Relaxed structures: amorphous Co59B26Fe15

A learned potential made each cell by melting and quenching, and DFT then relaxed it at 0 K.

A cell of the glass, with its volume free (B26Co58Fe15), relaxed in r2SCAN:
99
Lattice="9.802 0 0 0 9.802 0 0 0 9.802" pbc="T T T"
B 2.78 8.191 0.161
B 1.965 4.307 0.364
Co 7.794 4.368 0.521
Co 6.493 7.979 0.643
Co 8.839 7.054 0.713
B 1.446 1.277 0.795
Fe 0.082 2.999 0.88
Co 1.713 6.78 0.985
Co 8.28 9.467 0.954
Co 5.653 0.38 1.328
Co 3.635 5.116 1.315
Co 5.949 5.771 1.273
Co 3.244 0.24 1.395
B 9.605 1.032 1.436
Co 7.677 1.976 1.43
Co 2.7 2.702 1.425
Fe 0.863 9.021 1.376
Co 5.532 3.207 1.634
B 9.386 5.344 1.558
Co 4.101 7.579 1.699
Co 1.318 4.722 2.138
B 7.001 4.248 2.51
B 8.601 8.228 2.483
Fe 7.743 6.196 2.741
B 2.431 6.206 2.791
B 6.037 1.494 2.873
B 1.239 2.936 2.85
Co 6.062 7.807 2.942
Co 9.006 4.107 3.13
Co 0.269 6.785 3.093
Co 2.34 8.325 3.109
Co 7.402 0.12 3.2
Co 1.899 1.029 3.185
Co 4.227 2.038 3.197
Co 9.371 1.708 3.281
Co 5.265 5.191 3.353
Fe 4.494 9.557 3.444
Fe 3.175 4.084 3.578
Co 7.103 2.743 3.832
Co 0.182 9.14 3.915
Co 3.81 6.769 4.085
Fe 8.078 7.929 4.52
Co 1.654 5.512 4.688
B 6.229 8.978 4.665
Co 1.142 2.94 4.793
Co 7.102 4.971 4.756
B 2.216 9.675 4.762
B 8.937 2.865 4.961
B 0.665 0.956 5.088
Co 5.805 1.111 5.136
Co 5.002 3.549 5.218
Fe 5.895 6.912 5.166
B 0.013 7.036 5.24
Co 8.287 0.862 5.316
Co 3.401 1.608 5.356
Co 9.306 4.972 5.353
Co 1.889 7.793 5.436
Co 4.035 8.721 5.546
B 2.802 3.808 5.596
Co 7.433 3.152 6.222
Co 3.491 5.771 6.261
Co 9.582 8.911 6.445
B 2.023 2.381 6.64
Co 8.008 6.765 6.577
Co 6.878 9.032 6.581
Co 1.921 0.194 6.741
B 6.923 1.229 6.879
Co 0.026 2.014 6.863
Co 5.828 5.047 6.9
Fe 1.198 4.287 6.977
Co 0.708 6.489 7.099
Fe 4.752 0.22 7.325
Co 5.151 7.331 7.271
Co 3.614 3.583 7.409
B 8.413 0.498 7.464
B 3.254 1.589 7.628
Co 5.626 2.504 7.569
Co 8.587 4.705 7.692
Fe 2.886 7.824 7.678
B 6.862 3.997 8.332
B 9.001 6.585 8.444
B 6.251 8.347 8.442
B 9.779 3.298 8.521
Co 8.255 8.47 8.527
Co 8.033 2.402 8.553
Co 2.686 5.498 8.635
Co 1.807 2.601 8.828
Fe 6.926 6.249 8.8
Fe 0.788 8.009 8.912
Fe 2.378 0.197 9.016
Fe 6.712 0.521 9.002
Fe 9.74 0.745 9.092
Co 5.182 4.374 9.273
Co 4.501 6.687 9.392
Co 4.553 9.022 9.397
Co 4.328 1.83 9.466
B 3.411 3.677 9.538
Co 0.351 5.189 9.45
B 6.32 2.645 9.634

A cell of the glass, with its volume free (B26Co60Fe15), relaxed in r2SCAN:
101
Lattice="9.8861 0 0 0 9.8861 0 0 0 9.8861" pbc="T T T"
Co 0.491 5.17 0.172
B 8.201 7.602 0.201
Co 3.568 0.522 0.31
B 1.286 0.615 0.316
Co 9.206 1.115 0.314
B 4.304 6.617 0.448
Co 6.71 2.315 0.749
Co 2.335 2.399 0.776
B 7.367 6.169 0.998
Co 2.136 8.723 0.976
Fe 3.641 4.658 1.053
B 1.161 7.072 1.374
Co 4.668 8.379 1.447
Co 9.527 8.859 1.512
Fe 5.607 0.537 1.614
B 8.427 2.377 1.634
Fe 0.39 3.313 1.709
B 5.669 3.879 1.651
Co 9.153 6.513 1.747
Co 7.05 8.124 1.834
Co 5.595 6.004 1.864
Co 7.741 4.295 1.953
Co 7.961 0.5 2.292
Co 0.913 0.744 2.322
Co 4.28 2.586 2.261
Co 3.203 6.799 2.302
B 2.331 3.549 2.4
Co 1.408 5.406 2.382
Co 3.22 0.11 2.736
B 9.385 4.832 2.973
B 5.605 7.594 3.21
Co 1.233 8.229 3.294
Co 6.595 2.193 3.388
Co 9.02 2.441 3.525
Fe 7.449 6.238 3.471
B 4.767 1.184 3.553
Co 3.407 4.528 3.64
Co 5.864 4.387 3.69
Co 8.421 8.394 3.749
B 4.642 6.188 3.771
Co 5.952 9.515 3.916
Fe 2.091 2.065 4.012
Co 9.858 6.389 4.181
B 7.712 0.668 4.26
Co 0.943 4.086 4.273
Co 3.848 8.112 4.282
Co 9.756 0.44 4.423
B 1.887 9.703 4.475
Co 8.309 4.335 4.662
Fe 4.526 2.791 4.845
Fe 2.352 6.311 4.756
Fe 3.703 0.477 5.128
Co 6.145 7.373 5.208
B 0.151 2.45 5.302
B 6.71 5.403 5.371
B 2.849 4.121 5.506
Co 4.658 5.313 5.616
Fe 9.837 8.365 5.671
B 0.079 5.092 5.794
B 5.119 9.021 5.771
Co 7.639 9.283 5.841
Co 8.081 1.866 5.867
Co 8.35 6.512 5.978
B 2.989 2.216 6.15
Co 6.387 3.558 6.123
Co 2.174 8.377 6.168
Co 1.464 0.954 6.333
Fe 5.747 1.141 6.414
Co 1.273 3.527 6.676
Fe 4.205 7.287 6.827
B 9.651 2.186 7.021
Co 8.639 4.18 7.081
Co 2.617 5.626 7.052
Co 4.041 3.582 7.16
Co 3.818 9.806 7.347
Co 6.469 5.939 7.382
Co 0.445 6.155 7.522
B 0.527 8.342 7.613
Co 5.972 8.613 7.591
B 7.281 0.246 7.68
Co 9.275 0.299 7.702
Fe 8.232 7.994 7.901
B 5.816 4.068 7.958
B 2.098 7.546 8.092
Co 3.004 1.846 8.249
Fe 7.218 2.342 8.228
B 0.278 4.123 8.369
Co 1.774 9.572 8.526
Co 4.428 5.554 8.622
Co 0.781 2.097 8.726
Co 5.498 0.675 8.947
Co 2.33 4.115 8.95
Fe 8.396 5.733 8.938
Co 3.909 8.202 9.052
Fe 4.667 2.949 9.528
Co 6.191 7.183 9.526
Co 0.262 7.68 9.498
Co 8.697 3.439 9.65
Co 2.392 6.426 9.713
Co 7.444 9.535 9.714
Co 6.426 4.631 9.759

A cell of the glass, with its volume free (B26Co58Fe15), relaxed in r2SCAN:
99
Lattice="9.8037 0 0 0 9.8037 0 0 0 9.8037" pbc="T T T"
Fe 1.748 1.042 0.144
Co 7.218 6.418 0.182
Co 5.557 8.559 0.204
Co 7.934 0.123 0.29
Fe 5.699 1.129 0.259
Fe 4.649 6.279 0.422
Co 5.831 3.673 0.543
B 1.067 7.161 0.614
Co 3.554 2.267 0.667
B 3.911 0.21 0.756
Fe 2.947 8.196 0.935
B 9.577 1.284 1.056
Co 0.008 3.473 1.208
Co 7.729 2.347 1.342
B 7.791 4.532 1.299
B 2.078 3.425 1.413
Co 2.097 5.519 1.376
Co 0.458 9.083 1.354
Fe 9.134 6.342 1.938
B 5.732 7.385 1.854
Co 7.517 8.278 1.924
B 6.757 0.55 2.153
Fe 4.068 4.389 2.193
Co 5.234 1.976 2.326
B 3.467 0.997 2.392
Co 6.499 5.623 2.371
Co 4.964 9.263 2.393
Co 1.359 1.547 2.472
B 6.554 3.623 2.528
Co 8.728 0.548 2.749
Co 3.995 6.883 2.836
Co 1.375 7.374 2.77
Co 1.202 4.063 3.161
Co 8.578 4.304 3.168
Co 2.679 9.215 3.362
B 0.59 9.45 3.368
B 2.435 5.655 3.467
Co 3.259 2.631 3.72
B 5.188 3.312 3.723
Co 7.047 1.989 3.781
Co 6.272 7.356 3.92
Co 8.851 7.988 4.012
B 7.871 6.009 4.11
Co 6.844 9.503 4.126
Co 9.48 2.372 4.225
B 4.364 8.431 4.173
Fe 0.391 6.059 4.419
Fe 4.552 0.715 4.502
Co 6.66 4.327 4.536
Co 4.307 4.999 4.634
B 1.095 8.459 4.682
B 1.567 2.806 4.786
Co 1.546 0.828 4.881
B 4.649 6.922 4.98
Co 2.561 7.097 4.981
Fe 9.126 0.195 5.282
B 7.745 2.88 5.297
Co 2.151 4.611 5.287
Co 5.116 2.752 5.629
Fe 8.962 4.543 5.723
B 8.542 6.693 5.652
Co 6.451 6.144 5.951
Co 5.249 8.591 5.989
Fe 6.748 1.074 6.136
Co 3.069 1.848 6.303
Co 7.559 8.357 6.28
Co 2.801 9.117 6.322
B 5.24 4.559 6.474
Co 0.311 7.889 6.463
B 4.648 0.66 6.69
Co 8.829 2.086 6.718
Co 1.055 3.073 6.798
Co 4.02 6.326 6.805
Co 7.042 3.778 6.958
Co 0.988 5.559 7.139
B 2.202 7.285 7.136
Fe 3.279 4.16 7.313
Co 1.088 0.696 7.418
Fe 8.235 6.097 7.721
Co 8.574 9.727 7.763
B 9.461 4.086 7.867
Fe 4.992 2.537 8.047
Co 6.02 7.229 7.978
Co 6.067 9.696 8.019
B 2.448 2.271 8.185
Fe 3.914 8.073 8.328
Co 5.704 5.018 8.402
Co 3.563 0.576 8.486
Co 7.238 1.981 8.587
Co 1.589 8.593 8.714
Co 2.359 6.247 8.907
B 7.34 8.285 8.944
Co 9.542 2.153 8.957
Co 1.509 3.814 9.138
Co 7.966 4.094 9.203
B 0.05 0.1 9.296
Co 9.2 7.853 9.387
Co 3.689 4.349 9.584
Co 9.793 5.559 9.563

A cell of the glass, with its volume free (B26Co60Fe15), relaxed in r2SCAN:
101
Lattice="9.8743 0 0 0 9.8743 0 0 0 9.8743" pbc="T T T"
B 6.359 8.014 0.045
Co 2.052 1.155 0.082
B 4.001 0.132 0.301
Co 2.453 8.592 0.278
B 9.832 1.592 0.604
Co 3.747 4.45 0.653
Fe 0.953 5.299 0.854
Co 7.537 4.96 0.965
Co 7.755 2.533 1.055
Co 8.334 9.791 1.148
Co 5.619 1.508 1.284
Fe 5.529 6.329 1.344
Fe 3.124 6.586 1.434
Co 5.252 8.863 1.494
Co 7.655 7.604 1.562
Co 0.367 7.663 1.57
Co 1.082 2.943 1.7
B 8.994 6.079 1.79
Co 0.876 0.085 1.929
Fe 3.333 2.503 1.914
Co 5.621 3.808 1.958
B 2.426 4.55 2.178
Fe 3.34 0.026 2.35
B 2.147 8.177 2.273
Co 9.188 1.664 2.773
Co 9.265 4.361 2.786
Fe 6.737 0.402 2.899
Co 4.185 5.059 3.196
Co 7.103 2.811 3.283
Fe 7.102 5.447 3.293
Co 1.614 6.041 3.277
Co 6.285 7.858 3.37
Co 8.765 9.037 3.386
Fe 3.801 7.696 3.552
Co 1.82 1.334 3.729
Fe 9.328 6.781 3.692
Fe 4.648 1.907 3.828
B 0.56 2.941 3.751
B 4.987 9.53 3.835
Co 1.458 8.669 4.042
Co 2.411 3.674 4.062
B 5.702 3.948 4.188
B 7.914 1.256 4.358
B 3.314 0.06 4.472
B 0.571 4.478 4.768
Co 8.789 3.047 4.89
Co 9.689 0.677 5
Co 5.269 6.26 5.018
B 8.795 5.184 5.082
Co 2.968 5.871 5.127
B 5.33 8.309 5.135
Fe 7.507 7.123 5.206
Co 7.003 9.504 5.191
B 3.093 1.839 5.296
Co 6.515 2.18 5.519
Fe 4.357 3.659 5.747
Co 6.959 4.559 5.691
Co 9.61 8.296 5.658
Fe 1.076 2.494 5.845
Co 0.635 6.231 5.798
Co 3.467 8.115 6.027
Co 1.998 0.167 6.094
Fe 4.721 0.478 6.05
B 8.853 1.926 6.646
Co 2.11 4.413 6.758
B 6.348 6.096 6.776
B 7.95 8.574 6.822
Co 9.402 4.132 6.93
B 2.389 6.502 6.959
Co 5.925 8.142 7.091
Co 4.396 6.152 7.243
Co 8.328 6.399 7.22
Co 9.54 0.026 7.299
Co 7.137 0.641 7.257
B 5.901 4.419 7.428
Fe 2.852 2.047 7.471
Co 5.317 2.213 7.561
Co 1.574 8.135 7.701
Co 7.529 3.061 7.755
B 9.54 7.804 7.998
B 1.574 0.302 8.132
Co 3.585 9.744 8.129
Co 0.494 2.137 8.183
Co 3.932 4.085 8.173
Co 0.605 5.705 8.173
B 8.003 4.895 8.62
Co 6.492 6.284 8.794
Co 7.85 8.589 8.808
Co 2.667 6.195 8.972
Co 8.393 1.204 9.096
Co 5.8 0.052 9.162
B 6.511 1.956 9.226
Co 4.511 7.79 9.207
Co 1.913 3.654 9.256
B 4.621 5.749 9.318
Co 4.143 2.122 9.545
Co 5.962 3.918 9.455
B 0.945 7.315 9.496
Co 0.258 9.327 9.52
Co 8.89 6.496 9.641
Co 9.317 3.731 9.652
